Relaxed point defects in Hf2CrN4 (P63/mmc)

Each is one defect in a periodic cell, named by the atoms that it adds and removes. Nearby atoms may have rearranged, and its site needn't be the most stable one. Unless it was free, the lattice is the bulk crystal's, which may come from another functional.

One N vacancy (Cr14Hf28N55, net moment 30.1 μB), relaxed in r2SCAN:
97
Lattice="6.541 5.6647 0 -8.1763 2.8323 0 -19.6231 5.6647 17.3831" pbc="T T T"
N 0.001 -0.001 -0.001
N -4.913 2.841 0.026
N 1.636 2.833 0.005
N -3.27 5.664 0.031
N -0.002 5.655 0.021
N 3.28 5.668 0.019
Hf -0.003 1.888 1.347
Hf -3.257 1.878 1.434
Hf -1.629 4.723 1.448
Hf 1.62 4.713 1.447
Hf -3.273 7.56 1.443
Hf 0.001 7.568 1.448
Hf -4.907 4.714 1.464
N -0.004 3.721 2.344
N -9.765 3.802 2.344
N -6.591 3.806 2.347
N -3.256 3.762 2.3
N -4.917 6.608 2.3
N -1.634 6.622 2.299
N 1.638 6.61 2.291
Cr -9.98 3.648 4.345
Cr -6.342 3.694 4.345
Cr -3.199 3.757 4.345
N -4.81 4.689 4.335
N -1.654 4.82 4.343
Cr -4.954 6.56 4.345
Cr -1.651 6.679 4.346
Cr -8.204 6.819 4.345
N -3.346 7.488 4.347
N 0.048 7.511 4.345
N -6.528 7.613 4.345
Cr -6.541 9.439 4.347
N -11.507 4.699 4.361
N -9.755 3.798 6.345
N -6.583 3.81 6.347
N -8.181 6.554 6.347
N -11.437 6.608 6.391
N -4.918 6.601 6.392
N -6.546 9.438 6.4
N -9.809 9.453 6.392
Hf -14.719 4.738 7.246
Hf -11.432 4.713 7.225
Hf -6.554 7.544 7.247
Hf -9.803 7.555 7.248
Hf -3.275 7.555 7.244
Hf -8.174 4.722 7.343
Hf -13.083 7.547 7.253
N -16.349 5.664 8.691
N -13.088 5.672 8.666
N -9.814 5.663 8.687
N -14.718 8.499 8.697
N -11.447 8.499 8.667
N -8.18 8.487 8.67
N -4.895 8.5 8.663
Hf -17.999 6.608 10.137
Hf -11.444 6.605 10.095
Hf -13.082 9.438 10.112
Hf -9.813 9.443 10.111
Hf -6.538 9.443 10.082
Hf -14.712 6.603 10.165
Hf -8.174 6.618 10.164
N -14.707 4.698 10.981
N -11.463 4.725 10.982
N -16.36 7.549 10.987
N -13.066 7.557 10.982
N -9.829 7.556 10.981
N -14.702 10.405 10.981
N -11.446 10.381 10.981
Cr -14.723 4.719 13.038
N -17.988 6.606 13.039
N -14.715 6.607 13
Cr -19.625 7.555 13.046
Cr -16.354 7.553 13.032
Cr -13.083 7.556 13.036
N -16.35 9.444 12.999
N -13.082 9.441 13.034
N -9.812 9.441 13.031
Cr -17.989 10.39 13.033
Cr -14.717 10.384 13.04
Cr -11.45 10.381 13.034
N -21.261 6.608 13.091
N -19.621 9.445 13.069
N -22.914 7.568 15.094
N -19.612 7.553 15.088
N -16.342 7.56 15.091
N -21.273 10.39 15.092
N -17.969 10.393 15.094
N -14.722 10.363 15.092
N -11.445 10.374 15.095
Hf -21.265 6.605 15.897
Hf -17.976 6.604 15.935
Hf -19.623 9.45 15.917
Hf -22.892 9.446 15.98
Hf -16.354 9.436 15.983
Hf -21.259 12.276 15.969
Hf -17.988 12.272 15.973
N -21.258 8.496 17.38
